Relaxed structures from a DFT study of Ga on Te's site in free-standing monolayer 2H-MoTe2

They can include metastable forms and reference structures, such as a clean host or a free molecule. Learned potentials proposed many of the starting structures, and made any amorphous part.

A slab (GaMo36Te71, net moment 1 μB), relaxed in HSE06:
108
Lattice="21.0747 0 0 -10.5374 18.2512 0 0 0 20" pbc="T T F"
Te 3.528 2.034 8.201
Te 7.033 2.029 8.244
Te 14.042 2.03 8.245
Te 17.547 2.037 8.202
Te -1.767 5.128 8.156
Te 1.765 5.125 8.157
Te -3.52 8.129 8.236
Te 3.519 8.128 8.237
Te 8.779 11.14 8.249
Te 12.295 11.14 8.249
Te -1.756 11.169 8.241
Te 1.757 11.168 8.241
Te -7.01 14.171 8.235
Te -3.508 14.199 8.244
Te 3.51 14.2 8.245
Te 7.011 14.172 8.235
Te -8.744 17.179 8.162
Te 8.748 17.181 8.165
Te -0.001 2.013 8.309
Te 10.537 2.031 8.278
Te 5.259 5.067 8.278
Te 8.78 5.067 8.26
Te 12.293 5.067 8.26
Te 15.814 5.069 8.277
Te 0 8.13 8.26
Te 7.026 8.107 8.252
Te 10.537 8.103 8.273
Te 14.048 8.107 8.251
Te -5.266 11.151 8.265
Te 5.266 11.151 8.266
Te 0.001 14.205 8.266
Te 10.538 14.181 8.265
Te -5.274 17.242 8.273
Te -1.755 17.242 8.253
Te 1.757 17.243 8.253
Te 5.278 17.244 8.275
Mo 3.446 0.008 10.013
Mo 7.038 0.018 10.042
Mo 14.039 0.019 10.042
Mo 17.632 0.013 10.015
Mo 5.263 3.004 10.032
Mo 15.81 3.006 10.033
Mo -1.822 3.17 9.964
Mo 1.82 3.164 9.962
Mo -0.003 6.043 10
Mo -3.465 6.108 10.026
Mo 3.463 6.107 10.026
Mo 7.032 6.091 10.046
Mo 14.041 6.091 10.046
Mo -1.779 9.147 10.03
Mo 1.779 9.147 10.03
Mo 5.269 9.111 10.043
Mo 8.769 9.125 10.048
Mo 12.305 9.125 10.047
Mo 15.805 9.111 10.042
Mo 10.537 12.139 10.037
Mo -3.499 12.18 10.04
Mo 0 12.161 10.039
Mo 3.5 12.18 10.041
Mo 7.035 12.166 10.041
Mo 14.04 12.165 10.04
Mo -8.744 15.212 10.019
Mo -5.271 15.185 10.034
Mo -1.769 15.22 10.043
Mo 1.77 15.22 10.044
Mo 5.273 15.186 10.035
Mo 8.745 15.212 10.02
Mo 10.542 18.059 9.959
Mo 0.001 18.239 10.05
Mo 8.763 3.046 10.053
Mo 12.311 3.046 10.053
Mo 10.537 6.067 10.053
Ga -0.011 1.911 11.274
Te 3.454 2.037 11.802
Te 7.011 2.027 11.844
Te 10.537 2.028 11.827
Te 14.064 2.028 11.844
Te 17.619 2.042 11.804
Te -1.726 5.079 11.835
Te 1.723 5.075 11.832
Te 5.242 5.064 11.796
Te 8.773 5.068 11.843
Te 12.3 5.069 11.843
Te 15.831 5.066 11.796
Te -3.506 8.116 11.829
Te 0 8.103 11.778
Te 3.505 8.115 11.83
Te 7.02 8.108 11.84
Te 10.537 8.108 11.826
Te 14.054 8.109 11.84
Te 8.781 11.149 11.836
Te 12.294 11.149 11.836
Te -5.265 11.153 11.817
Te -1.755 11.159 11.831
Te 1.755 11.158 11.832
Te 5.265 11.153 11.817
Te -7.023 14.189 11.83
Te -3.516 14.2 11.834
Te 0.001 14.2 11.818
Te 3.517 14.201 11.835
Te 7.025 14.19 11.831
Te 10.538 14.197 11.786
Te -8.791 17.223 11.831
Te -5.298 17.248 11.787
Te -1.763 17.24 11.838
Te 1.764 17.24 11.839
Te 8.797 17.225 11.829
Te 5.3 17.25 11.787

A slab (GaMo36Te71, net moment 1 μB), relaxed in HSE06:
108
Lattice="21.0747 0 0 -10.5374 18.2512 0 0 0 20" pbc="T T F"
Te 3.528 2.035 8.202
Te 7.033 2.03 8.243
Te 14.043 2.03 8.244
Te 17.547 2.035 8.203
Te -1.766 5.126 8.159
Te 1.766 5.126 8.158
Te -3.519 8.128 8.238
Te 3.519 8.128 8.237
Te 8.779 11.14 8.246
Te 12.296 11.14 8.247
Te -1.757 11.167 8.241
Te 1.756 11.167 8.241
Te -7.011 14.172 8.233
Te -3.509 14.199 8.243
Te 3.509 14.199 8.243
Te 7.011 14.172 8.233
Te -8.747 17.182 8.163
Te 8.747 17.182 8.163
Te 0 2.013 8.307
Te 10.538 2.031 8.275
Te 5.26 5.068 8.275
Te 8.78 5.067 8.258
Te 12.295 5.067 8.259
Te 15.815 5.068 8.276
Te 0 8.129 8.26
Te 7.026 8.107 8.25
Te 10.538 8.103 8.27
Te 14.049 8.107 8.251
Te -5.265 11.15 8.263
Te 5.266 11.15 8.263
Te 0 14.204 8.263
Te 10.537 14.181 8.26
Te -5.276 17.242 8.27
Te -1.756 17.242 8.251
Te 1.756 17.242 8.251
Te 5.275 17.242 8.27
Mo 3.448 0.008 10.013
Mo 7.035 0.017 10.04
Mo 14.039 0.017 10.04
Mo 17.627 0.008 10.013
Mo 5.265 3.007 10.032
Mo 15.81 3.007 10.032
Mo -1.819 3.165 9.964
Mo 1.819 3.166 9.964
Mo 0 6.044 10.002
Mo -3.466 6.106 10.027
Mo 3.466 6.106 10.026
Mo 7.032 6.09 10.045
Mo 14.043 6.09 10.045
Mo -1.778 9.146 10.031
Mo 1.778 9.146 10.03
Mo 5.27 9.112 10.041
Mo 8.77 9.124 10.045
Mo 12.304 9.124 10.045
Mo 15.805 9.112 10.042
Mo 10.537 12.14 10.034
Mo -3.501 12.179 10.039
Mo 0 12.162 10.038
Mo 3.501 12.179 10.039
Mo 7.034 12.165 10.038
Mo 14.041 12.165 10.038
Mo -8.747 15.211 10.017
Mo -5.272 15.187 10.032
Mo -1.768 15.219 10.041
Mo 1.768 15.219 10.041
Mo 5.272 15.187 10.032
Mo 8.747 15.211 10.017
Mo 10.537 18.064 9.959
Mo 0 18.241 10.047
Mo 8.766 3.045 10.051
Mo 12.309 3.045 10.051
Mo 10.537 6.068 10.051
Ga 0.002 1.914 11.277
Te 3.457 2.039 11.801
Te 7.012 2.027 11.842
Te 10.537 2.028 11.826
Te 14.063 2.027 11.842
Te 17.619 2.038 11.801
Te -1.724 5.076 11.834
Te 1.725 5.077 11.834
Te 5.244 5.065 11.797
Te 8.774 5.068 11.841
Te 12.3 5.068 11.841
Te 15.831 5.065 11.797
Te -3.506 8.115 11.83
Te 0 8.103 11.78
Te 3.507 8.115 11.829
Te 7.021 8.109 11.838
Te 10.537 8.108 11.825
Te 14.054 8.109 11.839
Te 8.781 11.15 11.832
Te 12.293 11.15 11.833
Te -5.266 11.153 11.817
Te -1.755 11.159 11.83
Te 1.755 11.159 11.83
Te 5.266 11.153 11.816
Te -7.025 14.19 11.827
Te -3.516 14.201 11.832
Te 0 14.2 11.817
Te 3.516 14.2 11.832
Te 7.025 14.19 11.827
Te 10.537 14.196 11.785
Te -8.794 17.224 11.827
Te -5.298 17.248 11.787
Te -1.763 17.24 11.835
Te 1.763 17.24 11.835
Te 5.298 17.248 11.787
Te 8.793 17.224 11.828

A slab (GaMo36Te71, charge -1), relaxed in HSE06:
108
Lattice="21.0747 0 0 -10.5374 18.2512 0 0 0 20" pbc="T T F"
Te 3.567 2.015 8.167
Te 7.047 2.022 8.234
Te 14.024 2.022 8.231
Te 17.504 2.015 8.162
Te -1.775 5.126 8.165
Te 1.772 5.124 8.168
Te -3.521 8.135 8.235
Te 3.518 8.133 8.235
Te -1.757 11.161 8.247
Te 1.753 11.16 8.246
Te -7.009 14.176 8.234
Te -3.506 14.191 8.246
Te 3.502 14.19 8.243
Te 7.006 14.176 8.23
Te -8.741 17.193 8.164
Te -1.752 17.231 8.245
Te 1.747 17.231 8.243
Te 8.74 17.194 8.161
Te -0.003 2.026 8.308
Te 10.536 2.026 8.271
Te 5.262 5.067 8.275
Te 8.781 5.069 8.256
Te 12.291 5.07 8.255
Te 15.81 5.066 8.275
Te -0.002 8.12 8.264
Te 7.025 8.112 8.256
Te 10.536 8.111 8.279
Te 14.048 8.113 8.256
Te -5.268 11.154 8.273
Te 5.266 11.153 8.272
Te 8.779 11.151 8.254
Te 12.294 11.151 8.256
Te -0.002 14.194 8.265
Te 10.536 14.201 8.274
Te -5.262 17.231 8.262
Te 5.259 17.232 8.261
Mo 1.898 3.124 9.944
Mo 19.17 3.125 9.941
Mo 10.535 18.08 9.94
Mo 3.478 0.018 9.999
Mo 7.049 0.009 10.033
Mo 14.021 0.01 10.03
Mo 17.596 0.02 9.995
Mo 5.278 2.989 10.019
Mo 8.769 3.045 10.045
Mo 12.304 3.045 10.044
Mo 15.794 2.986 10.016
Mo -0.002 6.045 10.001
Mo -3.472 6.119 10.018
Mo 3.471 6.118 10.019
Mo 7.037 6.091 10.043
Mo 14.034 6.091 10.042
Mo -1.779 9.142 10.034
Mo 1.776 9.142 10.034
Mo 5.265 9.114 10.046
Mo 15.807 9.114 10.047
Mo -3.497 12.176 10.045
Mo -0.001 12.157 10.042
Mo 3.494 12.176 10.043
Mo 7.033 12.175 10.044
Mo 10.536 12.15 10.041
Mo 14.04 12.175 10.046
Mo -8.73 15.227 10.017
Mo -5.266 15.181 10.033
Mo -1.766 15.214 10.042
Mo 1.764 15.214 10.04
Mo 5.263 15.179 10.03
Mo 8.726 15.227 10.015
Mo -0.002 18.232 10.042
Mo 10.536 6.067 10.051
Mo 8.766 9.133 10.051
Mo 12.306 9.133 10.051
Ga -0.004 2.025 11.197
Te 3.482 2.025 11.807
Te 7.019 2.021 11.833
Te 10.537 2.023 11.818
Te 14.054 2.02 11.832
Te 17.59 2.025 11.805
Te -1.742 5.044 11.807
Te 1.739 5.044 11.808
Te 5.242 5.054 11.781
Te 8.774 5.066 11.839
Te 12.299 5.066 11.838
Te 15.83 5.052 11.778
Te -3.506 8.109 11.835
Te -0.002 8.089 11.781
Te 3.503 8.11 11.834
Te 7.018 8.108 11.839
Te 10.536 8.111 11.824
Te 14.054 8.107 11.839
Te -5.267 11.155 11.82
Te -1.754 11.151 11.835
Te 1.753 11.151 11.834
Te 5.265 11.156 11.818
Te 8.78 11.161 11.838
Te 12.291 11.16 11.839
Te -7.024 14.203 11.834
Te -3.513 14.198 11.835
Te -0.001 14.195 11.818
Te 3.511 14.198 11.832
Te 7.02 14.203 11.831
Te 10.535 14.226 11.776
Te -5.289 17.247 11.779
Te -1.76 17.236 11.833
Te 1.758 17.235 11.832
Te 5.287 17.248 11.774
Te -8.796 17.263 11.805
Te 8.793 17.263 11.804

A slab (GaMo36Te71, charge +1), relaxed in rev-vdW-DF2:
108
Lattice="21.2289 0 0 -10.6145 18.3848 0 0 0 20" pbc="T T F"
Te -1.777 5.155 8.11
Te 1.778 5.154 8.11
Te -8.817 17.305 8.136
Te 8.817 17.306 8.137
Te 3.51 2.074 8.221
Te 7.069 2.053 8.223
Te 10.615 2.051 8.245
Te 14.16 2.052 8.224
Te 17.718 2.074 8.221
Te 5.294 5.109 8.241
Te 8.843 5.104 8.235
Te 12.387 5.104 8.236
Te 15.935 5.109 8.243
Te -3.55 8.178 8.21
Te -0.001 8.176 8.238
Te 3.551 8.177 8.21
Te 7.081 8.164 8.22
Te 10.614 8.158 8.231
Te 14.148 8.164 8.22
Te -5.306 11.23 8.226
Te -1.771 11.247 8.206
Te 1.771 11.247 8.206
Te 5.306 11.231 8.226
Te 8.844 11.217 8.214
Te 12.384 11.216 8.214
Te -7.069 14.275 8.207
Te -3.539 14.306 8.213
Te 0 14.311 8.229
Te 3.539 14.307 8.214
Te 7.068 14.276 8.208
Te 10.614 14.274 8.221
Te -5.323 17.377 8.238
Te -1.774 17.377 8.227
Te 1.775 17.376 8.227
Te 5.324 17.377 8.242
Te -0.001 2.019 8.264
Mo 7.071 0.022 10.038
Mo 10.615 -0.001 10.043
Mo 14.157 0.022 10.04
Mo 5.295 3.057 10.037
Mo 8.829 3.066 10.05
Mo 15.935 3.055 10.039
Mo -1.732 3.247 9.98
Mo 1.729 3.247 9.98
Mo 0 6.035 9.992
Mo -3.478 6.13 10.027
Mo 3.48 6.128 10.027
Mo 7.072 6.135 10.042
Mo 10.615 6.121 10.047
Mo 14.156 6.135 10.043
Mo -1.796 9.207 10.02
Mo 1.796 9.207 10.02
Mo 5.313 9.179 10.032
Mo 8.842 9.186 10.037
Mo 12.386 9.186 10.037
Mo 15.916 9.179 10.032
Mo 7.085 12.247 10.03
Mo 10.614 12.227 10.026
Mo 14.144 12.247 10.029
Mo -3.531 12.265 10.027
Mo 0 12.251 10.025
Mo 3.531 12.265 10.028
Mo -8.829 15.317 10.012
Mo -5.316 15.307 10.025
Mo -1.781 15.33 10.033
Mo 1.781 15.331 10.033
Mo 5.317 15.306 10.027
Mo 8.828 15.318 10.013
Mo 10.615 18.2 9.963
Mo -7.156 18.381 10.015
Mo 7.159 18.383 10.017
Mo 12.4 3.066 10.05
Ga -0.001 1.873 11.345
Te 3.446 2.069 11.796
Te 17.784 2.07 11.799
Te 5.283 5.113 11.834
Te 15.947 5.114 11.833
Te -3.536 8.177 11.842
Te -0.001 8.153 11.783
Te 3.536 8.176 11.841
Te -5.305 11.235 11.833
Te -1.768 11.241 11.841
Te 1.768 11.24 11.841
Te 5.305 11.234 11.834
Te 8.845 11.227 11.849
Te 12.383 11.227 11.848
Te -7.079 14.289 11.839
Te -3.545 14.305 11.844
Te 0 14.302 11.832
Te 3.545 14.305 11.845
Te 7.08 14.289 11.84
Te 10.614 14.285 11.811
Te -5.342 17.376 11.814
Te -1.779 17.369 11.849
Te 5.343 17.376 11.815
Te 7.054 2.047 11.864
Te 10.615 2.044 11.851
Te 14.175 2.047 11.865
Te -1.725 5.137 11.89
Te 1.725 5.135 11.89
Te 8.838 5.107 11.858
Te 12.391 5.108 11.859
Te 7.075 8.171 11.855
Te 10.614 8.167 11.85
Te 14.153 8.171 11.856
Te -8.858 17.332 11.857
Te 8.86 17.333 11.858
Te 1.779 17.369 11.851

A slab (GaMo36Te71, net moment 1 μB), relaxed in rev-vdW-DF2:
108
Lattice="21.2289 0 0 -10.6145 18.3848 0 0 0 20" pbc="T T F"
Te -1.79 5.171 8.132
Te -8.801 17.311 8.134
Te 3.562 2.035 8.17
Te 7.085 2.042 8.221
Te 14.139 2.046 8.224
Te 17.663 2.054 8.178
Te 1.775 5.14 8.16
Te 8.838 5.105 8.239
Te 12.376 5.106 8.236
Te 15.92 5.111 8.247
Te -3.551 8.192 8.215
Te 0 8.179 8.243
Te 3.543 8.181 8.22
Te 7.072 8.166 8.237
Te 10.607 8.165 8.249
Te 14.144 8.171 8.23
Te -5.306 11.236 8.239
Te -1.766 11.246 8.22
Te 1.773 11.244 8.226
Te 5.306 11.232 8.249
Te 8.841 11.227 8.234
Te 12.38 11.226 8.229
Te -7.064 14.277 8.215
Te -3.529 14.299 8.22
Te 0.007 14.305 8.242
Te 3.542 14.303 8.23
Te 7.071 14.284 8.222
Te 10.617 14.292 8.245
Te 8.836 17.328 8.171
Te -5.303 17.361 8.244
Te -1.762 17.365 8.228
Te 1.774 17.367 8.231
Te -0.01 2.036 8.297
Te 10.612 2.044 8.251
Te 5.29 5.098 8.257
Te 5.323 17.373 8.256
Mo 3.481 -0.001 10.01
Mo 7.094 0.013 10.039
Mo 14.144 0.018 10.044
Mo 17.753 0.032 10.024
Mo 5.299 3.017 10.034
Mo 15.918 3.038 10.032
Mo 1.855 3.131 9.966
Mo 19.358 3.202 9.974
Mo -0.025 6.079 10.007
Mo 3.489 6.146 10.033
Mo 7.076 6.129 10.05
Mo 14.138 6.137 10.044
Mo -3.504 6.153 10.024
Mo -1.791 9.21 10.031
Mo 1.789 9.205 10.037
Mo 5.302 9.179 10.05
Mo 12.386 9.193 10.048
Mo 15.916 9.185 10.041
Mo 0.001 12.25 10.041
Mo 10.614 12.237 10.042
Mo -3.525 12.265 10.039
Mo 3.53 12.266 10.046
Mo 7.084 12.259 10.049
Mo 14.144 12.254 10.041
Mo -8.809 15.333 10.023
Mo -5.304 15.295 10.032
Mo -1.775 15.326 10.041
Mo 1.783 15.329 10.046
Mo 5.318 15.304 10.042
Mo 8.82 15.328 10.029
Mo 10.67 18.217 9.972
Mo 0.004 18.374 10.048
Mo 8.83 3.066 10.052
Mo 12.391 3.069 10.051
Mo 10.608 6.116 10.053
Mo 8.832 9.192 10.052
Ga -0.089 1.976 11.288
Te 3.489 2.027 11.833
Te 17.726 2.067 11.842
Te 1.73 5.083 11.84
Te 5.277 5.091 11.824
Te 15.935 5.109 11.82
Te -0.004 8.155 11.806
Te -5.304 11.237 11.842
Te 5.304 11.235 11.849
Te -7.072 14.295 11.85
Te 0.002 14.301 11.843
Te 10.622 14.306 11.818
Te -5.326 17.369 11.809
Te 5.34 17.381 11.818
Te 8.88 17.373 11.846
Te 7.065 2.037 11.864
Te 10.612 2.041 11.851
Te 14.161 2.047 11.864
Te -1.762 5.122 11.868
Te 8.835 5.103 11.866
Te 12.384 5.107 11.864
Te -3.538 8.178 11.85
Te 3.528 8.167 11.862
Te 7.068 8.165 11.865
Te 10.61 8.168 11.854
Te 14.152 8.171 11.86
Te -1.767 11.237 11.854
Te 1.768 11.236 11.857
Te 8.845 11.234 11.863
Te 12.383 11.233 11.859
Te -3.537 14.301 11.855
Te 3.545 14.306 11.86
Te 7.083 14.302 11.862
Te -8.835 17.357 11.866
Te -1.77 17.363 11.858
Te 1.778 17.367 11.861

A slab (GaMo36Te71, charge -1), relaxed in rev-vdW-DF2:
108
Lattice="21.2289 0 0 -10.6145 18.3848 0 0 0 20" pbc="T T F"
Te 3.587 2.028 8.148
Te 17.641 2.027 8.146
Te -1.782 5.156 8.145
Te 1.782 5.156 8.148
Te -8.807 17.325 8.146
Te 8.809 17.325 8.146
Te 7.096 2.038 8.21
Te 10.614 2.04 8.241
Te 14.132 2.037 8.207
Te 5.299 5.102 8.247
Te 8.845 5.105 8.23
Te 12.382 5.105 8.228
Te 15.929 5.101 8.243
Te -3.544 8.19 8.206
Te 0.001 8.181 8.232
Te 3.545 8.189 8.209
Te 7.076 8.17 8.23
Te 10.614 8.169 8.247
Te 14.153 8.171 8.227
Te -5.305 11.235 8.239
Te -1.767 11.243 8.216
Te 1.769 11.243 8.217
Te 5.306 11.235 8.241
Te 8.845 11.233 8.229
Te 12.385 11.233 8.227
Te -7.061 14.283 8.207
Te -3.53 14.296 8.216
Te 0.001 14.299 8.233
Te 3.532 14.295 8.217
Te 7.063 14.283 8.208
Te 10.616 14.306 8.244
Te -5.298 17.359 8.233
Te -1.762 17.359 8.218
Te 1.763 17.358 8.217
Te 5.299 17.357 8.232
Te 0 2.041 8.29
Mo 19.32 3.144 9.948
Mo 10.615 18.222 9.948
Mo 3.512 0.015 10
Mo 7.1 0.008 10.028
Mo 14.13 0.007 10.027
Mo 17.718 0.014 9.999
Mo 5.313 3.014 10.018
Mo 15.915 3.013 10.014
Mo 1.908 3.143 9.95
Mo 8.836 3.064 10.041
Mo 12.393 3.064 10.039
Mo -0.001 6.098 9.999
Mo 7.085 6.133 10.039
Mo 10.614 6.114 10.045
Mo 14.143 6.133 10.035
Mo -3.499 6.159 10.013
Mo 3.497 6.159 10.017
Mo -5.303 9.183 10.037
Mo -1.788 9.208 10.026
Mo 1.788 9.208 10.027
Mo 5.303 9.183 10.04
Mo 8.834 9.197 10.045
Mo 12.395 9.197 10.043
Mo 0.001 12.249 10.034
Mo 10.615 12.243 10.036
Mo -7.081 12.263 10.038
Mo -3.523 12.264 10.035
Mo 3.525 12.264 10.037
Mo 7.082 12.263 10.04
Mo -8.797 15.338 10.015
Mo -5.302 15.296 10.027
Mo -1.775 15.324 10.034
Mo 1.776 15.324 10.034
Mo 5.304 15.295 10.027
Mo 8.8 15.338 10.015
Mo 0.001 18.368 10.037
Ga -0.001 2.041 11.229
Te 3.508 2.037 11.831
Te 10.615 2.037 11.838
Te 14.159 2.036 11.849
Te 17.72 2.037 11.828
Te -1.751 5.083 11.828
Te 1.748 5.083 11.831
Te 5.28 5.091 11.803
Te 15.948 5.091 11.799
Te -3.53 8.168 11.848
Te 0 8.155 11.801
Te 10.615 8.17 11.842
Te -5.302 11.236 11.836
Te -1.766 11.234 11.848
Te 1.766 11.234 11.849
Te 5.304 11.237 11.838
Te -7.072 14.306 11.849
Te -3.536 14.301 11.848
Te 0.001 14.299 11.835
Te 3.538 14.302 11.849
Te 7.075 14.306 11.85
Te 10.616 14.327 11.801
Te -8.856 17.389 11.829
Te -5.32 17.371 11.802
Te -1.77 17.361 11.85
Te 1.772 17.361 11.849
Te 5.322 17.371 11.802
Te 8.857 17.39 11.829
Te 7.07 2.036 11.851
Te 8.839 5.103 11.855
Te 12.391 5.102 11.853
Te 3.529 8.169 11.851
Te 7.07 8.167 11.855
Te 14.16 8.166 11.852
Te 8.846 11.241 11.854
Te 12.385 11.241 11.852
